Relaxed structures: Fm-3m Ag(111) on Fm-3m K2O(111)

7 cells of Ag(111) on 3 of K2O(111), with [2-31] along [1-21]; the film is strained by +1.5% and +1.5% in the plane and −1.0% along its normal. The learned potential PET-MAD placed the film on the substrate, for up to three pairs of terminations. DFT then relaxed up to 6 Å on each side of the interface, with the rest of the substrate held and the rest of the film rigid, and the same atoms of each slab alone.

The interface (Ag35K30O15), relaxed in r2SCAN+rVV10:
80
Lattice="0 7.7545 0 -6.7156 -3.8772 0 0 0 43.2" pbc="T T F"
K -6.714 1.284 7.044
K -2.237 1.284 7.044
K -4.475 5.161 7.044
O -4.477 2.579 8.09
O 0 2.579 8.09
O -2.238 6.456 8.09
K -4.474 -0.004 8.998
K -6.713 3.873 8.998
K -2.235 3.873 8.998
K -4.479 2.581 10.822
K -0.002 2.581 10.822
K -2.241 6.459 10.822
O -4.474 -0.002 11.736
O -6.713 3.875 11.736
O -2.236 3.875 11.736
K -4.477 -2.585 12.633
K -2.239 1.292 12.633
K 0 5.17 12.633
K -4.477 0 14.46
K 0 0 14.46
K -2.239 3.877 14.46
O -4.477 -2.585 15.374
O -2.239 1.292 15.374
O 0 5.17 15.374
K -2.239 -1.292 16.288
K -4.477 2.585 16.288
K 0 2.585 16.288
K -4.477 -2.585 18.116
K -2.239 1.292 18.116
K 0 5.17 18.116
O -2.239 -1.292 18.992
O -4.476 2.585 18.992
O 0 2.586 18.991
K -4.476 0 19.931
K -0.001 0 19.928
K -2.239 3.88 19.93
K -6.712 -1.287 21.804
K -2.233 -1.286 21.806
K -4.472 2.59 21.803
O -6.71 -3.87 22.571
O -4.474 0.006 22.575
O -2.234 3.884 22.574
K -4.474 -2.582 23.727
K -6.707 1.292 23.729
K -2.234 1.302 23.735
Ag -4.735 -0.75 26.826
Ag -0.89 2.566 26.845
Ag -5.71 4.222 26.847
Ag -2.807 4.772 26.839
Ag -1.861 -0.218 26.868
Ag -6.652 1.458 26.939
Ag -3.785 2.019 26.853
Ag -4.413 -2.418 29.162
Ag -6.326 -0.219 29.188
Ag -3.461 0.352 29.174
Ag -0.58 0.901 29.178
Ag -5.366 2.576 29.193
Ag -2.491 3.118 29.174
Ag -1.549 5.886 29.194
Ag -6.005 -1.875 31.489
Ag -3.127 -1.321 31.489
Ag -5.046 0.895 31.489
Ag -2.168 1.449 31.489
Ag -4.087 3.664 31.489
Ag -1.208 4.218 31.489
Ag -0.249 6.988 31.489
Ag -4.722 -0.77 33.819
Ag -1.844 -0.216 33.819
Ag -6.641 1.445 33.819
Ag -3.763 1.999 33.819
Ag -0.885 2.553 33.819
Ag -5.681 4.215 33.819
Ag -2.803 4.769 33.819
Ag -4.406 -2.43 36.15
Ag -6.324 -0.215 36.15
Ag -3.446 0.339 36.15
Ag -0.568 0.893 36.15
Ag -5.365 2.555 36.15
Ag -2.487 3.109 36.15
Ag -1.528 5.878 36.15

The strained slab of Fm-3m Ag(111) alone (Ag35), relaxed in r2SCAN+rVV10:
35
Lattice="0 7.7545 0 -6.7156 -3.8772 0 0 0 22.4" pbc="T T F"
Ag -6.653 1.453 6.548
Ag -3.774 2.009 6.546
Ag -0.893 2.56 6.548
Ag -2.808 4.779 6.549
Ag -4.733 -0.762 6.555
Ag -1.853 -0.201 6.552
Ag -5.689 4.223 6.552
Ag -4.412 -2.423 8.879
Ag -6.337 -0.206 8.877
Ag -3.455 0.351 8.879
Ag -0.576 0.903 8.878
Ag -5.372 2.563 8.879
Ag -2.495 3.12 8.878
Ag -1.536 5.891 8.878
Ag -6.016 -1.866 11.194
Ag -3.138 -1.312 11.194
Ag -5.057 0.904 11.194
Ag -2.179 1.458 11.194
Ag -4.097 3.673 11.194
Ag -1.219 4.227 11.194
Ag -0.26 6.997 11.194
Ag -4.733 -0.761 13.523
Ag -1.855 -0.208 13.523
Ag -6.652 1.454 13.523
Ag -3.774 2.008 13.523
Ag -0.895 2.562 13.523
Ag -5.692 4.224 13.523
Ag -2.814 4.777 13.523
Ag -4.417 -2.421 15.854
Ag -6.335 -0.206 15.854
Ag -3.457 0.348 15.854
Ag -0.579 0.902 15.854
Ag -5.376 2.564 15.854
Ag -2.498 3.118 15.854
Ag -1.539 5.887 15.854
